Relaxed structures: Ca4NiO6

The amount of Sc in Ca4NiO6 was varied, by putting it in place of one Ca atom (8-fold site) in cells of 44 and 22 atoms. In each cell the atoms and the lattice relaxed.

Sc substituting for Ca (8-fold site) in Ca4NiO6 (R-3c), 6.25% Sc, spin-polarized, relaxed in r2SCAN:
{"group": "C2", "cell": {"a": 15.637, "b": 9.102, "c": 8.977, "beta": 125.0}, "sites": [["Ca", "2a", 0, 0.5056, 0], ["Ca", "2a", 0, 0.8775, 0], ["Ca", "2b", 0, 0.3741, 0.5], ["Ca", "4c", 0.0647, 0.1925, 0.8795], ["Ca", "4c", 0.0653, 0.6883, 0.3808], ["Ca", "4c", 0.1838, 0.5602, 0.866], ["Ca", "4c", 0.1864, 0.0611, 0.3752], ["Ca", "4c", 0.2493, 0.2467, 0.7502], ["Ca", "4c", 0.2499, 0.8758, 0.7469], ["Ni", "4c", 0.1229, 0.8754, 0.8689], ["Ni", "4c", 0.1241, 0.3747, 0.3747], ["O", "4c", 0.0183, 0.9369, 0.2727], ["O", "4c", 0.0191, 0.4381, 0.7621], ["O", "4c", 0.0823, 0.1878, 0.4619], ["O", "4c", 0.089, 0.7076, 0.9512], ["O", "4c", 0.0957, 0.7708, 0.664], ["O", "4c", 0.0971, 0.2657, 0.1713], ["O", "4c", 0.1495, 0.0433, 0.7753], ["O", "4c", 0.1509, 0.9846, 0.0745], ["O", "4c", 0.1532, 0.4808, 0.583], ["O", "4c", 0.1611, 0.5494, 0.2931], ["O", "4c", 0.2339, 0.8095, 0.488], ["O", "4c", 0.2341, 0.3133, 0.9931], ["Sc", "2b", 0, 0.018, 0.5]]}

Sc substituting for Ca (8-fold site) in Ca4NiO6 (R-3c), 6.25% Sc, spin-polarized, relaxed in PBEsol:
{"group": "C2", "cell": {"a": 15.56, "b": 9.036, "c": 8.929, "beta": 124.99}, "sites": [["Ca", "2a", 0, 0.1226, 0], ["Ca", "2a", 0, 0.4955, 0], ["Ca", "2b", 0, 0.6273, 0.5], ["Ca", "4c", 0.0643, 0.808, 0.25], ["Ca", "4c", 0.0652, 0.3123, 0.7502], ["Ca", "4c", 0.1837, 0.4394, 0.5019], ["Ca", "4c", 0.1868, 0.9386, 0.9981], ["Ca", "4c", 0.2495, 0.7525, 0.7484], ["Ca", "4c", 0.2499, 0.6237, 0.2468], ["Ni", "4c", 0.123, 0.1241, 0.3771], ["Ni", "4c", 0.124, 0.6261, 0.8728], ["O", "4c", 0.019, 0.0625, 0.7644], ["O", "4c", 0.0193, 0.5619, 0.2766], ["O", "4c", 0.0837, 0.8117, 0.7054], ["O", "4c", 0.0892, 0.2937, 0.2266], ["O", "4c", 0.0947, 0.2277, 0.528], ["O", "4c", 0.0969, 0.7348, 0.0233], ["O", "4c", 0.1488, 0.9551, 0.5246], ["O", "4c", 0.1512, 0.0148, 0.2269], ["O", "4c", 0.1532, 0.5189, 0.7225], ["O", "4c", 0.1605, 0.4507, 0.0278], ["O", "4c", 0.2335, 0.6866, 0.4744], ["O", "4c", 0.2335, 0.1907, 0.9795], ["Sc", "2b", 0, 0.987, 0.5]]}

Sc substituting for Ca (8-fold site) in Ca4NiO6 (R-3c), 6.25% Sc, spin-polarized, relaxed in r2SCAN+rVV10:
{"group": "C2", "cell": {"a": 15.582, "b": 9.062, "c": 8.951, "beta": 125.01}, "sites": [["Ca", "2a", 0, 0.1226, 0], ["Ca", "2a", 0, 0.4946, 0], ["Ca", "2b", 0, 0.6263, 0.5], ["Ca", "4c", 0.0647, 0.8077, 0.2499], ["Ca", "4c", 0.0655, 0.3119, 0.7504], ["Ca", "4c", 0.1838, 0.4398, 0.5016], ["Ca", "4c", 0.1864, 0.9391, 0.9978], ["Ca", "4c", 0.2493, 0.7535, 0.7484], ["Ca", "4c", 0.2499, 0.624, 0.247], ["Ni", "4c", 0.123, 0.1244, 0.3769], ["Ni", "4c", 0.1241, 0.6255, 0.8734], ["O", "4c", 0.0185, 0.0626, 0.7644], ["O", "4c", 0.0194, 0.5617, 0.2764], ["O", "4c", 0.0827, 0.8122, 0.7035], ["O", "4c", 0.0889, 0.293, 0.227], ["O", "4c", 0.0951, 0.228, 0.5275], ["O", "4c", 0.0969, 0.7346, 0.0232], ["O", "4c", 0.1499, 0.956, 0.5238], ["O", "4c", 0.1512, 0.0156, 0.2269], ["O", "4c", 0.1533, 0.5188, 0.7231], ["O", "4c", 0.161, 0.4502, 0.0292], ["O", "4c", 0.2336, 0.1906, 0.9794], ["O", "4c", 0.2339, 0.6871, 0.475], ["Sc", "2b", 0, 0.9843, 0.5]]}

Sc substituting for Ca (8-fold site) in Ca4NiO6 (R-3c), 12.5% Sc, spin-polarized, relaxed in r2SCAN:
22
Lattice="4.5859 2.5475 3.6454 -4.5707 2.5337 3.6361 -0.0042 -5.1969 3.7237" pbc="T T T"
Ca 0.008 -0.071 2.76
Ni 4.565 2.512 3.652
O -1.03 -1.2 4.442
O 1.538 -0.295 4.427
O -0.502 1.486 4.45
Ca -2.913 0.24 4.606
Ca 1.727 2.249 4.566
Ca 1.15 -2.655 4.683
O 3.944 0.994 4.672
O -0.982 -4.012 4.868
O -2.831 2.652 4.947
Ni 0.002 0.001 5.522
O 2.913 -2.985 6.193
O 0.89 3.828 6.157
O -3.938 -1.213 6.309
Sc -1.208 2.588 6.264
Ca -1.729 -2.384 6.444
Ca 2.871 -0.361 6.442
O 0.499 -1.461 6.628
O -1.526 0.429 6.596
O 1.012 1.156 6.607
Ca -0.043 -0.015 8.272

Sc substituting for Ca (8-fold site) in Ca4NiO6 (R-3c), 12.5% Sc, spin-polarized, relaxed in PBEsol:
22
Lattice="4.5478 2.5333 3.6244 -4.5378 2.5169 3.6233 -0.009 -5.1699 3.7097" pbc="T T T"
Ca 0.023 -0.075 2.747
Ni 4.526 2.501 3.632
O -1.029 -1.207 4.417
O 1.534 -0.301 4.42
O -0.502 1.473 4.417
Ca 1.719 2.228 4.542
Ca -2.887 0.244 4.59
Ca 1.126 -2.646 4.665
O 3.911 0.986 4.65
O -0.98 -3.989 4.855
O -2.799 2.642 4.917
Ni -0.008 -0.005 5.497
O 0.865 3.795 6.122
O 2.876 -2.971 6.17
Sc -1.162 2.572 6.234
O -3.916 -1.205 6.282
Ca -1.728 -2.377 6.418
Ca 2.839 -0.361 6.42
O 0.488 -1.461 6.609
O -1.537 0.433 6.567
O 0.982 1.166 6.578
Ca -0.061 -0.014 8.235

Sc substituting for Ca (8-fold site) in Ca4NiO6 (R-3c), 12.5% Sc, spin-polarized, relaxed in r2SCAN+rVV10:
22
Lattice="4.5655 2.5397 3.6395 -4.5445 2.5269 3.6221 -0.0003 -5.176 3.7094" pbc="T T T"
Ca 0.005 -0.068 2.749
Ni 4.547 2.507 3.648
O -1.017 -1.203 4.427
O 1.545 -0.287 4.403
O -0.506 1.48 4.435
Ca -2.891 0.243 4.589
Ca 1.718 2.248 4.552
Ca 1.152 -2.643 4.663
O 3.927 0.99 4.667
O -0.975 -3.99 4.849
O -2.815 2.65 4.927
Ni 0.007 0.001 5.503
O 0.894 3.817 6.143
O 2.903 -2.971 6.177
O -3.912 -1.199 6.28
Sc -1.2 2.583 6.26
Ca -1.713 -2.368 6.426
Ca 2.864 -0.357 6.424
O 0.515 -1.455 6.609
O -1.517 0.416 6.577
O 1.006 1.164 6.585
Ca -0.032 -0.013 8.248
